Relaxed crystal structures

Tb6HgSe4 (Cmcm), relaxed in r2SCAN+rVV10:
{"group": "Cmcm", "cell": {"a": 4.042, "b": 13.364, "c": 20.711}, "sites": [["Tb", "4a", 0, 0, 0], ["Tb", "4c", 0, 0.1639, 0.25], ["Tb", "8f", 0, 0.2713, 0.5879], ["Tb", "8f", 0, 0.4508, 0.1648], ["Hg", "4c", 0, 0.8352, 0.25], ["Se", "8f", 0, 0.0887, 0.1235], ["Se", "8f", 0, 0.361, 0.0393]]}

Tb3AsSe3 (Pm-3m), relaxed in r2SCAN+rVV10:
{"group": "Pm-3m", "cell": {"a": 5.742}, "sites": [["As", "1a", 0, 0, 0], ["Tb", "3d", 0.5, 0, 0], ["Se", "3c", 0, 0.5, 0.5]]}

Tb3AsSe3 (I4132), relaxed in r2SCAN+rVV10:
{"group": "I4_132", "cell": {"a": 11.567}, "sites": [["As", "8a", 0.125, 0.125, 0.125], ["Tb", "24g", 0.125, 0.1277, 0.3777], ["Se", "24h", 0.125, 0.3718, 0.8782]]}

Tb3SbSe3 (I4132), relaxed in r2SCAN+rVV10:
{"group": "I4_132", "cell": {"a": 11.832}, "sites": [["Sb", "8a", 0.125, 0.125, 0.125], ["Tb", "24g", 0.125, 0.1339, 0.3839], ["Se", "24h", 0.125, 0.3693, 0.8807]]}

Tb7As3Se6 (P-31m), relaxed in r2SCAN+rVV10:
{"group": "P-31m", "cell": {"a": 7.103, "c": 9.959}, "sites": [["Tb", "1a", 0, 0, 0], ["Tb", "6k", 0.6654, 0, 0.3292], ["As", "1b", 0, 0, 0.5], ["As", "2d", "1/3", "2/3", 0.5], ["Se", "6k", 0.3273, 0, 0.1679]]}

Tb2Te2Se (Pnma), relaxed in r2SCAN+rVV10:
{"group": "Pnma", "cell": {"a": 11.518, "b": 4.233, "c": 11.847}, "sites": [["Tb", "4c", 0.9808, 0.25, 0.3088], ["Tb", "4c", 0.3045, 0.25, 0.5219], ["Te", "4c", 0.0534, 0.25, 0.8751], ["Te", "4c", 0.8808, 0.25, 0.557], ["Se", "4c", 0.2205, 0.25, 0.1897]]}

Tb4As2Se3 (Cm), relaxed in r2SCAN+rVV10:
{"group": "Cm", "cell": {"a": 13.661, "b": 4.105, "c": 10.127, "beta": 120.33}, "sites": [["Tb", "2a", 0.2, 0, 0.8], ["Tb", "2a", 0.3991, 0, 0.5946], ["Tb", "2a", 0.5923, 0, 0.385], ["Tb", "2a", 0.7867, 0, 0.1966], ["As", "2a", -0.0024, 0, 0.4979], ["As", "2a", 0.1954, 0, 0.3025], ["Se", "2a", 0.6014, 0, 0.8872], ["Se", "2a", 0.7981, 0, 0.6961], ["Se", "2a", 0.3857, 0, 0.1015]]}

Tb4As2Se3 (Cm), relaxed in r2SCAN+rVV10:
{"group": "Cm", "cell": {"a": 7.105, "b": 20.504, "c": 9.997, "beta": 90.34}, "sites": [["Tb", "4b", 0, 0.3983, 0.002], ["Tb", "2a", 0.6679, 0, 0.3286], ["Tb", "4b", 0.672, 0.2005, 0.3282], ["Tb", "4b", 0.6691, 0.4012, 0.3235], ["Tb", "2a", 0.3356, 0, 0.6616], ["Tb", "4b", 0.3391, 0.2005, 0.6681], ["Tb", "4b", 0.3418, 0.3991, 0.6667], ["As", "2a", 0.3384, 0, 0.1602], ["As", "2a", 0.003, 0, 0.4975], ["As", "4b", 0.0051, 0.1994, 0.4974], ["As", "4b", 0.0052, 0.3993, 0.4985], ["Se", "4b", 0.3391, 0.1987, 0.1671], ["Se", "4b", 0.3297, 0.3991, 0.1666], ["Se", "2a", 0.6689, 0, 0.8335], ["Se", "4b", 0.6709, 0.1975, 0.8291], ["Se", "4b", 0.6784, 0.3999, 0.8266]]}

Tb4As2Se3 (Cm), relaxed in r2SCANh:
{"group": "Cm", "cell": {"a": 7.132, "b": 20.577, "c": 10.045, "beta": 90.39}, "sites": [["Tb", "4b", 0, 0.3983, 0.002], ["Tb", "2a", 0.6672, 0, 0.3292], ["Tb", "4b", 0.672, 0.2007, 0.3286], ["Tb", "4b", 0.6689, 0.4015, 0.3234], ["Tb", "2a", 0.3363, 0, 0.6607], ["Tb", "4b", 0.3393, 0.2006, 0.6676], ["Tb", "4b", 0.3422, 0.3992, 0.6665], ["As", "2a", 0.3393, 0, 0.1602], ["As", "2a", 0.0031, 0, 0.4974], ["As", "4b", 0.0052, 0.1992, 0.4974], ["As", "4b", 0.0053, 0.3992, 0.4984], ["Se", "4b", 0.34, 0.1979, 0.169], ["Se", "4b", 0.3273, 0.399, 0.1686], ["Se", "2a", 0.6674, 0, 0.8327], ["Se", "4b", 0.6702, 0.1968, 0.8271], ["Se", "4b", 0.6808, 0.3998, 0.8243]]}

Tb14As4Se15 (P1), relaxed in r2SCAN+rVV10:
{"group": "P1", "cell": {"a": 7.096, "b": 10.814, "c": 12.934, "alpha": 90.11, "beta": 100.39, "gamma": 108.99}, "sites": [["Tb", "1a", 0.8947, 0.2632, 0.7895], ["Tb", "1a", 0.1089, 0.7287, 0.2013], ["Tb", "1a", 0.8465, 0.8933, 0.6858], ["Tb", "1a", 0.1581, 0.1087, 0.3095], ["Tb", "1a", 0.7388, 0.1595, 0.4718], ["Tb", "1a", 0.2606, 0.8392, 0.521], ["Tb", "1a", 0.681, 0.7853, 0.3682], ["Tb", "1a", 0.3162, 0.2119, 0.6282], ["Tb", "1a", 0.6363, 0.422, 0.2639], ["Tb", "1a", 0.3633, 0.5752, 0.7264], ["Tb", "1a", 0.5814, 0.0543, 0.1515], ["Tb", "1a", 0.4091, 0.9461, 0.8378], ["Tb", "1a", 0.5246, 0.6789, 0.0418], ["Tb", "1a", 0.4648, 0.3114, 0.9424], ["As", "1a", 0.1533, 0.1047, 0.8109], ["As", "1a", 0.4175, 0.9444, 0.3349], ["As", "1a", 0.5796, 0.0521, 0.6546], ["As", "1a", -0.0015, -0.0014, 0.494], ["Se", "1a", 0.8434, 0.8914, 0.1798], ["Se", "1a", 0.4712, 0.3094, 0.4408], ["Se", "1a", 0.5276, 0.6886, 0.55], ["Se", "1a", 0.3785, 0.5822, 0.2298], ["Se", "1a", 0.6235, 0.4166, 0.7609], ["Se", "1a", 0.3299, 0.2132, 0.1329], ["Se", "1a", 0.6654, 0.7838, 0.8589], ["Se", "1a", 0.2758, 0.8404, 0.0259], ["Se", "1a", 0.7227, 0.1554, 0.9671], ["Se", "1a", 0.2152, 0.4745, 0.9122], ["Se", "1a", 0.7813, 0.5234, 0.0787], ["Se", "1a", 0.1081, 0.7378, 0.7029], ["Se", "1a", 0.8891, 0.2576, 0.2866], ["Se", "1a", 0.0494, 0.3636, 0.6047], ["Se", "1a", 0.9478, 0.6353, 0.3847]]}

Tb19As7Se18 (P1), relaxed in r2SCAN+rVV10:
{"group": "P1", "cell": {"a": 7.095, "b": 10.81, "c": 16.877, "alpha": 87.39, "beta": 97.87, "gamma": 108.98}, "sites": [["Tb", "1a", 0.52, 0.68, 0.04], ["Tb", "1a", 0.0417, 0.3484, 0.0812], ["Tb", "1a", 0.5694, 0.0426, 0.1222], ["Tb", "1a", 0.0784, 0.7208, 0.1596], ["Tb", "1a", 0.5993, 0.3937, 0.2033], ["Tb", "1a", 0.6424, 0.7549, 0.2825], ["Tb", "1a", 0.1595, 0.4318, 0.3215], ["Tb", "1a", 0.6883, 0.1228, 0.3643], ["Tb", "1a", 0.1948, 0.8001, 0.4034], ["Tb", "1a", 0.7161, 0.4756, 0.4448], ["Tb", "1a", 0.7587, 0.842, 0.5239], ["Tb", "1a", 0.2756, 0.5159, 0.5624], ["Tb", "1a", 0.319, 0.8818, 0.6424], ["Tb", "1a", 0.8413, 0.5578, 0.6868], ["Tb", "1a", 0.3541, 0.2366, 0.7177], ["Tb", "1a", 0.8777, 0.9194, 0.7651], ["Tb", "1a", 0.3851, 0.5978, 0.8026], ["Tb", "1a", 0.4294, 0.9549, 0.8808], ["Tb", "1a", 0.477, 0.3148, 0.9569], ["As", "1a", 0.8588, 0.2366, 0.2223], ["As", "1a", 0.1337, 0.7594, 0.7816], ["As", "1a", 0.3348, 0.5558, 0.1802], ["As", "1a", 0.9034, 0.5994, 0.3007], ["As", "1a", 0.4552, 0.6368, 0.4218], ["As", "1a", 0.0169, 0.6783, 0.542], ["As", "1a", 0.5786, 0.7192, 0.6632], ["Se", "1a", 0.7839, 0.5174, 0.0611], ["Se", "1a", 0.3828, 0.9183, 0.2621], ["Se", "1a", 0.272, 0.8413, 0.0266], ["Se", "1a", 0.3104, 0.2021, 0.0992], ["Se", "1a", 0.8137, 0.8713, 0.1424], ["Se", "1a", 0.4295, 0.2806, 0.3429], ["Se", "1a", 0.9287, 0.953, 0.3825], ["Se", "1a", 0.9768, 0.3204, 0.4601], ["Se", "1a", 0.4959, -0.0054, 0.4986], ["Se", "1a", 0.5399, 0.3642, 0.5838], ["Se", "1a", 0.0546, 0.0353, 0.6249], ["Se", "1a", 0.1004, 0.4003, 0.7005], ["Se", "1a", 0.6102, 0.0752, 0.7433], ["Se", "1a", 0.6401, 0.4345, 0.8185], ["Se", "1a", 0.1837, 0.1203, 0.859], ["Se", "1a", 0.6842, 0.7968, 0.9004], ["Se", "1a", 0.2291, 0.4761, 0.946], ["Se", "1a", 0.7329, 0.1576, 0.983]]}

Tb19As7Se18 (Cm), relaxed in r2SCAN+rVV10:
{"group": "Cm", "cell": {"a": 7.092, "b": 20.491, "c": 16.787, "beta": 97.7}, "sites": [["Tb", "4b", 0, 0.3983, 0.002], ["Tb", "2a", 0.3957, 0, 0.1985], ["Tb", "4b", 0.3915, 0.2005, 0.1984], ["Tb", "4b", 0.3937, 0.4012, 0.1956], ["Tb", "2a", 0.794, 0, 0.3991], ["Tb", "4b", 0.7918, 0.2005, 0.4027], ["Tb", "4b", 0.7888, 0.3991, 0.402], ["Tb", "4b", 0.1964, 0.3978, 0.6035], ["Tb", "2a", 0.5996, 0, 0.7988], ["Tb", "4b", 0.5934, 0.2012, 0.802], ["Tb", "4b", 0.5907, 0.4009, 0.7979], ["As", "2a", 0.6923, 0, 0.0976], ["As", "2a", 0.8936, 0, 0.6985], ["As", "2a", 0.0942, 0, 0.3004], ["As", "4b", 0.092, 0.1994, 0.3004], ["As", "4b", 0.0921, 0.3993, 0.301], ["Se", "4b", 0.6925, 0.1988, 0.1017], ["Se", "4b", 0.7019, 0.3991, 0.1013], ["Se", "2a", 0.4951, 0, 0.5026], ["Se", "4b", 0.4919, 0.1976, 0.4999], ["Se", "4b", 0.484, 0.3999, 0.4983], ["Se", "4b", 0.8933, 0.1984, 0.7033], ["Se", "4b", 0.9004, 0.3986, 0.703], ["Se", "2a", 0.2961, 0, 0.9007], ["Se", "4b", 0.2917, 0.1964, 0.8973], ["Se", "4b", 0.2882, 0.3988, 0.8981]]}
